Relaxed point defects in BeP2N4 (R-3)

Each is one defect in a periodic cell, named by the atoms that it adds and removes. Nearby atoms may have rearranged, and its site needn't be the most stable one. Unless it was free, the lattice is the bulk crystal's, which may come from another functional.

Si in place of one P atom (Be12N48P23Si, atomic moments summing to 0.7 μB), loosely relaxed in r2SCAN+rVV10:
84
Lattice="6.3424 -3.6618 5.5594 -6.3424 -3.6618 5.5594 0 -7.3236 -5.5594" pbc="T T T"
N -1.79 -8.693 -3.452
N 2.062 -8.257 -3.406
P -1.402 -9.466 -2.062
P 2.53 -7.491 -2.091
P -1.16 -5.018 -2.087
N 0.206 -9.666 -1.992
N -2.111 -6.338 -2.015
N 1.901 -5.991 -2.012
N -1.908 -8.651 -0.76
N -0.215 -5 -0.772
P 1.173 -9.624 -0.694
N 2.122 -8.3 -0.747
P -2.582 -7.16 -0.702
P 1.403 -5.179 -0.704
N 4.254 -9.95 0.615
N -4.426 -9.618 0.622
N 0.151 -2.346 0.607
Si -3.836 -11.192 0.686
N -2.051 -11.03 0.714
N 0.296 -9.56 0.687
Be -1.426 -9.422 0.695
P 5.226 -8.645 0.677
Be 2.559 -7.52 0.698
N 4.269 -7.313 0.658
N -2.081 -6.434 0.681
N 1.782 -5.97 0.684
Be -1.112 -4.994 0.692
N -2.151 -3.625 0.716
P -1.455 -2.14 0.693
N 2.072 -10.989 2.087
Be 3.785 -10.784 2.086
P 1.128 -9.658 2.09
Be -4.892 -8.853 2.068
N 6.053 -8.731 2.088
N -1.953 -8.61 2.15
N -4.216 -7.259 2.088
P -2.596 -7.11 2.079
P 1.461 -5.19 2.085
N 2.149 -3.712 2.087
Be 1.117 -2.329 2.093
N 2.102 -8.36 2.165
N -0.158 -4.978 2.169
N -2.151 -10.955 3.377
N 0.146 -9.659 3.388
N -2.094 -6.288 3.397
N 1.944 -6.024 3.395
N 1.811 -13.268 3.474
Be -1.105 -12.339 3.468
P -1.463 -9.447 3.451
P 2.58 -7.522 3.472
N 4.204 -7.372 3.469
Be 4.88 -5.794 3.467
P -1.114 -4.999 3.48
Be -3.807 -3.873 3.481
N -2.069 -3.652 3.551
N 2.145 -10.993 4.849
P -5.228 -6.007 4.838
P 1.458 -12.483 4.884
N -0.165 -12.278 4.917
Be 1.11 -9.636 4.86
N -1.815 -8.696 4.858
N 2.071 -8.187 4.878
N -4.29 -7.352 4.863
Be -2.594 -7.127 4.856
Be 1.483 -5.194 4.865
N -0.259 -5.105 4.879
N 4.392 -4.969 4.943
N -4.254 -4.739 4.862
N 2.142 -3.61 4.868
P 3.77 -3.467 4.868
P -1.418 -9.48 6.245
N 0.199 -9.639 6.314
P 2.567 -7.466 6.264
N -2.108 -6.354 6.327
N 1.923 -5.971 6.331
P -1.109 -5.083 6.264
P 1.145 -9.622 7.632
N -1.919 -8.676 7.559
N 2.098 -8.298 7.565
P -2.576 -7.19 7.64
N -0.184 -5.028 7.576
P 1.443 -5.166 7.652
N 0.251 -9.596 9
N -2.07 -6.459 9.017

Si in place of one P atom (Be24N96P47Si, charge -1), loosely relaxed in r2SCAN+rVV10:
168
Lattice="-6.3424 10.9854 0 6.3424 10.9854 0 0 7.3236 -11.1187" pbc="T T T"
N 4.247 19.345 -10.5
N -4.39 19.598 -10.504
N 0.142 26.936 -10.516
P -1.115 9.66 -10.427
N -2.062 10.994 -10.433
P -1.415 12.492 -10.413
P 2.569 14.5 -10.416
N 4.189 14.682 -10.428
N -2.109 15.619 -10.352
N 1.915 15.99 -10.35
P 4.877 16.167 -10.43
P -1.166 16.948 -10.419
P -3.781 18.076 -10.433
N -2.14 18.25 -10.447
N 0.28 19.727 -10.433
Be -1.469 19.834 -10.418
Be 2.574 21.769 -10.428
N -2.083 22.851 -10.437
N 1.798 23.325 -10.437
Be -1.115 24.292 -10.425
N 0.204 12.325 -10.345
N -1.913 13.304 -9.104
N 2.109 13.669 -9.104
N -0.2 16.963 -9.116
N -4.282 17.377 -9.089
Be 1.463 9.443 -9.016
N -0.285 9.571 -9.022
N 2.133 11.042 -9.033
P 1.159 12.346 -9.033
N -4.196 14.595 -9.03
P -2.577 14.795 -9.036
Be -5.224 15.987 -9.044
P 1.416 16.806 -9.04
N 4.55 16.943 -9.021
N 2.071 18.3 -9.03
Be 3.781 18.504 -9.03
P 1.125 19.637 -9.027
N -1.936 20.676 -8.958
N 2.118 20.929 -8.968
P -2.579 22.165 -9.028
P 1.462 24.1 -9.03
N -0.154 24.297 -8.958
N 0.276 12.407 -7.652
N -2.087 15.527 -7.655
N 1.808 16.013 -7.657
N -2.073 18.349 -7.654
N 0.177 19.668 -7.717
P 2.586 21.766 -7.652
N -2.104 23.011 -7.719
N 1.94 23.259 -7.721
N 1.888 8.712 -7.57
P -1.156 9.628 -7.633
N -2.132 10.938 -7.649
Be -1.46 12.523 -7.642
Be 2.568 14.45 -7.643
N 4.277 14.656 -7.648
N -6.131 15.97 -7.559
P 4.944 16.149 -7.636
Be -1.104 16.992 -7.647
Si -3.77 18.14 -7.638
N 4.235 19.289 -7.568
P -1.454 19.813 -7.648
P -1.121 24.306 -7.646
P 1.411 9.484 -6.276
N -0.217 9.672 -6.316
Be 3.77 11.18 -6.252
Be -4.888 13.104 -6.253
N 4.44 16.966 -6.325
P 3.778 18.453 -6.257
Be 1.119 19.649 -6.258
N 2.061 10.992 -6.231
P 1.115 12.312 -6.245
N -1.954 13.35 -6.178
N 2.089 13.618 -6.177
N -4.219 14.673 -6.244
P -2.597 14.85 -6.249
P -5.18 16.007 -6.232
P 1.469 16.784 -6.248
N -0.142 16.976 -6.171
N -4.252 17.293 -6.249
N 2.156 18.269 -6.247
N -1.793 20.617 -6.243
N 2.09 21.089 -6.243
N -0.283 24.205 -6.24
N 0.255 5.039 -4.853
N -2.075 8.2 -4.873
N 1.798 8.697 -4.877
Be -1.112 9.653 -4.863
P -3.77 10.838 -4.861
N -2.151 11.027 -4.864
N 0.144 12.32 -4.935
P -1.471 12.515 -4.868
P 5.182 13.284 -4.857
P 2.58 14.446 -4.868
N 4.207 14.593 -4.866
N -2.095 15.678 -4.936
N 1.956 15.948 -4.936
Be 4.882 16.174 -4.86
P -1.121 16.983 -4.869
Be -3.794 18.099 -4.865
N -2.065 18.318 -4.862
P -1.416 19.816 -4.868
N 4.224 11.969 -4.786
N -4.441 12.319 -4.791
N 0.207 19.643 -4.798
N -4.229 9.997 -3.555
N -1.908 20.629 -3.551
P 1.105 4.975 -3.462
P -2.582 7.524 -3.468
P 1.465 9.459 -3.475
N 2.147 10.948 -3.46
P 3.768 11.128 -3.478
Be 1.108 12.32 -3.471
P -4.932 13.133 -3.478
N -1.808 13.285 -3.459
N 6.133 13.3 -3.544
N 2.076 13.766 -3.461
N -4.282 14.63 -3.461
Be -2.573 14.846 -3.472
Be 1.455 16.771 -3.472
N -0.28 16.887 -3.46
N 2.132 18.355 -3.47
P 1.156 19.665 -3.488
N -1.95 6.023 -3.393
N 2.08 6.28 -3.385
N -0.151 9.663 -3.396
N -2.096 8.359 -2.158
N 1.944 8.621 -2.159
N 0.144 4.98 -2.146
P -1.469 5.184 -2.082
P 2.573 7.119 -2.086
P -1.117 9.662 -2.088
Be -3.779 10.782 -2.095
N -2.066 10.994 -2.093
N 4.261 11.863 -2.095
N -4.542 12.345 -2.097
P -1.418 12.492 -2.078
Be 5.229 13.307 -2.083
P 2.568 14.496 -2.079
N 4.189 14.684 -2.089
P -1.163 16.944 -2.08
N -2.138 18.253 -2.088
N 0.271 19.714 -2.11
Be -1.463 19.839 -2.092
N 0.202 12.324 -2.01
N -2.119 15.627 -2.009
N 1.906 15.983 -2.011
N -1.91 13.305 -0.766
N 2.114 13.66 -0.768
N -0.209 16.963 -0.769
Be 1.109 4.993 -0.686
N -1.808 5.958 -0.678
N 2.074 6.442 -0.677
Be -2.573 7.521 -0.692
Be 1.456 9.449 -0.694
N -0.278 9.565 -0.683
N -4.257 9.946 -0.657
N 2.131 11.036 -0.688
P 3.76 11.184 -0.69
P 1.154 12.344 -0.697
P -4.874 13.112 -0.683
N -4.196 14.604 -0.689
P -2.575 14.79 -0.697
P 1.41 16.796 -0.699
N 2.059 18.293 -0.694
P 1.112 19.63 -0.703
N -0.15 2.335 -0.62
N 4.393 9.685 -0.621
